Relaxed structures: I4/mmm PbF4(001) on R-3 CaPtF6(11-20)

5 cells of PbF4(001) on 2 of CaPtF6(11-20), with [110] along [1-10-1]; the film is strained by +0.1% and −4.7% in the plane and +0.2% along its normal. The learned potential PET-MAD placed the film on the substrate, for up to three pairs of terminations. DFT then relaxed up to 6 Å on each side of the interface, with the rest of the substrate held and the rest of the film rigid, and the same atoms of each slab alone.

The interface (16 Ca, 196 F, 25 Pb and 16 Pt atoms), relaxed in r2SCAN+rVV10:
253
Lattice="5.7775 0 0 2.6653 15.1372 0 0 0 53.76" pbc="T T F"
F 3.405 6.731 6.593
F 4.737 14.3 6.593
F 3.165 1.841 7.201
F 4.498 9.41 7.201
F 5.996 7.046 7.358
F 7.329 14.615 7.358
Pt 2.979 0.059 8.021
Pt 4.311 7.628 8.021
Ca 3.573 3.832 8.226
Ca 4.906 11.401 8.226
F 1.263 0.657 8.782
F 5.606 3.251 8.849
F 2.595 8.226 8.782
F 6.938 10.819 8.849
F 4.121 5.902 8.894
F 5.454 13.47 8.894
F 3.931 0.885 9.534
F 5.263 8.454 9.534
F 1.2 5.446 9.672
F 2.533 13.015 9.672
F 2.401 3.14 9.928
F 3.733 10.709 9.928
Ca 5.769 0.011 10.478
Pt 0.673 3.782 10.536
Ca 7.102 7.579 10.478
Pt 2.006 11.351 10.536
F 4.716 4.403 11.148
F 6.049 11.972 11.148
F 5.985 2.096 11.36
F 7.317 9.665 11.36
F 3.25 6.915 11.497
F 4.583 14.484 11.497
F 3.196 1.724 12.214
F 1.544 4.359 12.157
F 4.528 9.292 12.214
F 2.876 11.927 12.157
F 5.927 6.95 12.341
F 7.259 14.519 12.341
Pt 2.889 0 13.049
Ca 3.555 3.784 13.049
Pt 4.221 7.569 13.049
Ca 4.888 11.353 13.049
F 1.184 0.619 13.757
F 2.516 8.187 13.757
F 3.888 5.851 13.905
F 5.221 13.42 13.905
F 5.489 3.125 14.019
F 6.822 10.694 14.019
F 3.843 0.659 14.613
F 5.176 8.228 14.613
F 1 5.501 14.727
F 2.332 13.07 14.727
F 2.371 3.166 14.875
F 3.704 10.734 14.875
Ca 0 0 15.583
Pt 0.666 3.784 15.583
Ca 1.333 7.569 15.583
Pt 1.999 11.353 15.583
F 4.739 4.403 16.291
F 6.071 11.972 16.291
F 6.11 2.067 16.439
F 7.443 9.636 16.439
F 3.267 6.909 16.553
F 4.599 14.478 16.553
F 1.621 4.444 17.147
F 2.954 12.012 17.147
F 3.222 1.717 17.261
F 4.555 9.286 17.261
F 5.927 6.95 17.409
F 7.259 14.519 17.409
Pt 2.889 0 18.117
Ca 3.555 3.784 18.117
Pt 4.221 7.569 18.117
Ca 4.888 11.353 18.117
F 1.184 0.619 18.825
F 2.516 8.187 18.825
F 3.888 5.851 18.973
F 5.221 13.42 18.973
F 5.489 3.125 19.087
F 6.822 10.694 19.087
F 3.843 0.659 19.681
F 5.176 8.228 19.681
F 1 5.501 19.795
F 2.332 13.07 19.795
F 2.371 3.166 19.942
F 3.704 10.734 19.942
Ca 0 0 20.651
Pt 0.666 3.784 20.651
Ca 1.333 7.569 20.651
Pt 1.999 11.353 20.651
F 4.755 4.415 21.358
F 1.7 9.613 21.442
F 6.082 11.935 21.409
F 4.706 14.686 21.436
F 6.118 2.078 21.499
F 3.217 6.914 21.724
F 1.609 4.431 22.215
F 3.041 12.02 22.15
F 3.369 1.797 22.329
F 5.882 6.972 22.484
F 4.512 9.264 22.471
F 7.258 14.584 22.533
Pt 2.851 0.092 23.094
Ca 3.578 3.842 23.168
Pt 4.202 7.538 23.28
Ca 4.891 11.333 23.409
F 1.122 0.716 23.713
F 7.048 10.763 23.748
F 4.971 13.554 23.836
F 3.873 5.821 24.149
F 2.519 8.069 24.073
F 5.318 2.978 24.411
F 3.649 0.578 24.805
F 2.207 3.162 24.805
F 5.178 8.121 24.841
F 2.571 13.018 24.861
F 6.595 5.426 24.97
F 3.655 10.525 25.163
Ca 5.694 0.017 25.471
Pt 7.679 11.304 25.516
F 5.939 12.108 25.624
Pt 0.667 3.696 25.829
Ca 7.08 7.463 25.872
F 7.009 9.631 26.191
F 0.511 1.914 26.595
F 4.936 4.182 26.964
F 1.708 4.514 27.243
F 2.454 11.763 27.288
F 3.096 1.929 27.442
F 5.739 6.574 27.486
F 2.735 7.818 27.627
F 8.242 14.465 27.589
F 5.348 11.078 27.675
Pb 5.63 5.105 28.948
F 0.803 3.119 29.137
F 3.718 4.095 29.194
F 1.588 0.396 29.337
Pb 2.743 2.211 29.368
F 6.876 9.427 29.389
F 1.602 6.234 29.509
F 3.919 9.702 29.531
F 3.999 12.706 29.509
F 6.819 12.843 29.478
F 4.386 0.784 29.563
F 4.367 6.772 29.637
Pb 5.515 11.13 29.605
Pb 2.586 14.262 29.617
Pb 2.684 8.017 29.658
F 5.67 4.848 30.935
F 2.72 2.29 31.339
F 5.679 2.051 31.491
F 2.791 5.195 31.501
F 5.585 8.241 31.481
F 2.632 11.231 31.473
F 5.511 14.255 31.48
F 2.63 8.182 31.634
F 5.578 11.186 31.568
F 2.623 14.236 31.6
F 1.367 0.62 33.464
F 4.265 0.622 33.46
Pb 5.683 2.14 33.463
F 1.331 3.649 33.46
F 4.211 3.648 33.464
Pb 2.75 5.167 33.463
F 1.277 6.675 33.464
F 4.176 6.676 33.46
Pb 5.594 8.194 33.463
F 4.121 9.703 33.464
F 7.02 9.704 33.46
Pb 2.66 11.222 33.463
F 4.086 12.731 33.46
F 6.965 12.73 33.464
Pb 5.504 14.249 33.463
F 2.792 2.137 35.327
F 5.636 5.164 35.327
F 2.702 8.192 35.327
F 5.546 11.219 35.327
F 2.613 14.247 35.327
F 5.682 2.136 35.451
F 2.749 5.164 35.451
F 5.593 8.191 35.451
F 2.659 11.219 35.451
F 5.503 14.246 35.451
F 1.376 0.622 37.314
F 4.255 0.62 37.317
Pb 2.794 2.14 37.316
F 1.322 3.648 37.317
F 4.22 3.649 37.314
Pb 5.638 5.167 37.316
F 1.287 6.676 37.314
F 4.166 6.675 37.317
Pb 2.705 8.194 37.316
F 4.131 9.704 37.314
F 7.01 9.703 37.317
Pb 5.549 11.222 37.316
F 4.077 12.73 37.317
F 6.975 12.731 37.314
Pb 2.615 14.249 37.316
F 5.681 2.137 39.181
F 2.747 5.164 39.181
F 5.591 8.192 39.181
F 2.658 11.219 39.181
F 5.502 14.247 39.181
F 2.793 2.136 39.305
F 5.638 5.164 39.305
F 2.704 8.191 39.305
F 5.548 11.219 39.305
F 2.615 14.246 39.305
F 1.367 0.62 41.171
F 4.265 0.622 41.168
Pb 5.683 2.14 41.17
F 1.331 3.649 41.168
F 4.211 3.648 41.171
Pb 2.75 5.167 41.17
F 1.277 6.675 41.171
F 4.176 6.676 41.168
Pb 5.594 8.194 41.17
F 4.121 9.703 41.171
F 7.02 9.704 41.168
Pb 2.66 11.222 41.17
F 4.086 12.731 41.168
F 6.965 12.73 41.171
Pb 5.504 14.249 41.17
F 2.795 2.143 43.157
F 5.691 2.14 43.152
F 2.758 5.168 43.152
F 5.639 5.17 43.157
F 2.705 8.198 43.157
F 5.602 8.195 43.152
F 2.668 11.222 43.152
F 5.549 11.225 43.157
F 5.513 14.25 43.152
F 2.616 14.253 43.157
Pb 2.78 2.139 45.136
Pb 5.624 5.166 45.136
Pb 2.691 8.194 45.136
Pb 5.535 11.221 45.136
Pb 2.602 14.248 45.136
F 1.4 0.584 45.204
F 4.264 0.64 45.2
F 4.244 3.612 45.204
F 1.33 3.667 45.2
F 1.311 6.639 45.204
F 4.174 6.695 45.2
F 4.155 9.666 45.204
F 7.018 9.722 45.2
F 4.085 12.75 45.2
F 6.999 12.694 45.204
F 2.758 2.146 47.096
F 5.602 5.173 47.096
F 2.669 8.201 47.096
F 5.513 11.228 47.096
F 2.579 14.255 47.096

The strained slab of I4/mmm PbF4(001) alone (100 F and 25 Pb atoms), relaxed in r2SCAN+rVV10:
125
Lattice="5.7775 0 0 2.6653 15.1372 0 0 0 33.6" pbc="T T F"
F 2.66 8.277 6.987
F 5.495 11.225 6.98
F 2.667 14.268 7.045
F 2.601 2.167 7.119
F 5.712 5.251 7.053
F 4.358 3.571 8.94
F 3.797 6.436 8.881
F 6.667 7.125 8.917
Pb 2.683 8.272 8.944
F 4.52 9.354 8.881
F 7.365 10.124 8.879
Pb 5.521 11.237 8.936
F 3.716 12.405 8.907
F 6.542 13.104 8.854
F 4.413 0.807 8.96
Pb 5.605 5.277 9.007
Pb 2.57 14.227 8.999
F 1.545 0.438 9.067
Pb 2.766 2.177 9.068
F 1.448 3.87 9.059
F 2.696 8.264 10.918
F 5.538 11.246 10.91
F 2.811 2.188 11.041
F 5.603 5.303 10.98
F 2.567 14.184 10.973
F 5.718 2.183 11.068
F 2.732 5.217 11.072
F 5.586 8.254 11.076
F 2.655 11.247 11.075
F 5.487 14.287 11.074
F 1.366 0.664 13.049
F 4.264 0.666 13.046
Pb 5.682 2.184 13.048
F 1.331 3.693 13.046
F 4.21 3.692 13.049
Pb 2.749 5.211 13.048
F 1.276 6.719 13.049
F 4.175 6.72 13.046
Pb 5.593 8.239 13.048
F 4.12 9.747 13.049
F 7.019 9.748 13.046
Pb 2.659 11.266 13.048
F 4.085 12.775 13.046
F 6.965 12.774 13.049
Pb 5.504 14.293 13.048
F 2.791 2.181 14.912
F 5.635 5.208 14.912
F 2.702 8.236 14.912
F 5.546 11.263 14.912
F 2.612 14.291 14.912
F 5.681 2.18 15.037
F 2.748 5.208 15.037
F 5.592 8.235 15.037
F 2.659 11.263 15.037
F 5.503 14.29 15.037
F 1.376 0.666 16.899
F 4.255 0.664 16.902
Pb 2.794 2.184 16.901
F 1.321 3.692 16.902
F 4.22 3.693 16.899
Pb 5.638 5.211 16.901
F 1.286 6.72 16.899
F 4.165 6.719 16.902
Pb 2.704 8.239 16.901
F 4.13 9.748 16.899
F 7.009 9.747 16.902
Pb 5.548 11.266 16.901
F 4.076 12.774 16.902
F 6.974 12.775 16.899
Pb 2.615 14.293 16.901
F 5.68 2.181 18.766
F 2.746 5.208 18.766
F 5.59 8.236 18.766
F 2.657 11.263 18.766
F 5.501 14.291 18.766
F 2.793 2.18 18.89
F 5.637 5.208 18.89
F 2.703 8.235 18.89
F 5.547 11.263 18.89
F 2.614 14.29 18.89
F 1.366 0.664 20.756
F 4.264 0.666 20.753
Pb 5.682 2.184 20.755
F 1.331 3.693 20.753
F 4.21 3.692 20.756
Pb 2.749 5.211 20.755
F 1.276 6.719 20.756
F 4.175 6.72 20.753
Pb 5.593 8.239 20.755
F 4.12 9.747 20.756
F 7.019 9.748 20.753
Pb 2.659 11.266 20.755
F 4.085 12.775 20.753
F 6.965 12.774 20.756
Pb 5.504 14.293 20.755
F 2.794 2.187 22.742
F 5.691 2.184 22.737
F 2.757 5.212 22.737
F 5.638 5.215 22.742
F 2.704 8.242 22.742
F 5.601 8.239 22.737
F 2.668 11.267 22.737
F 5.548 11.27 22.742
F 2.615 14.297 22.742
F 5.512 14.294 22.737
Pb 2.78 2.183 24.721
Pb 5.624 5.21 24.721
Pb 2.69 8.238 24.721
Pb 5.534 11.265 24.721
Pb 2.601 14.292 24.721
F 1.4 0.628 24.789
F 4.263 0.684 24.785
F 1.33 3.712 24.785
F 4.244 3.656 24.789
F 1.31 6.683 24.789
F 4.174 6.739 24.785
F 4.154 9.711 24.789
F 7.018 9.766 24.785
F 6.998 12.738 24.789
F 4.084 12.794 24.785
F 2.758 2.19 26.681
F 5.602 5.217 26.681
F 2.668 8.245 26.681
F 5.512 11.272 26.681
F 2.579 14.3 26.681
